Relaxed crystal structures

FeBr2 (C2/m), relaxed in r2SCAN+U:
{"group": "C2/m", "cell": {"a": 6.65, "b": 3.755, "c": 6.507, "beta": 90.22}, "sites": [["Fe", "2a", 0, 0, 0], ["Br", "4i", 0.3337, 0, 0.7708]]}

FeIBr (Cm), relaxed in r2SCAN+U:
{"group": "Cm", "cell": {"a": 6.936, "b": 3.918, "c": 6.779, "beta": 90.29}, "sites": [["Fe", "2a", 0, 0, 0], ["I", "2a", 0.3314, 0, 0.7529], ["Br", "2a", 0.6639, 0, 0.2111]]}
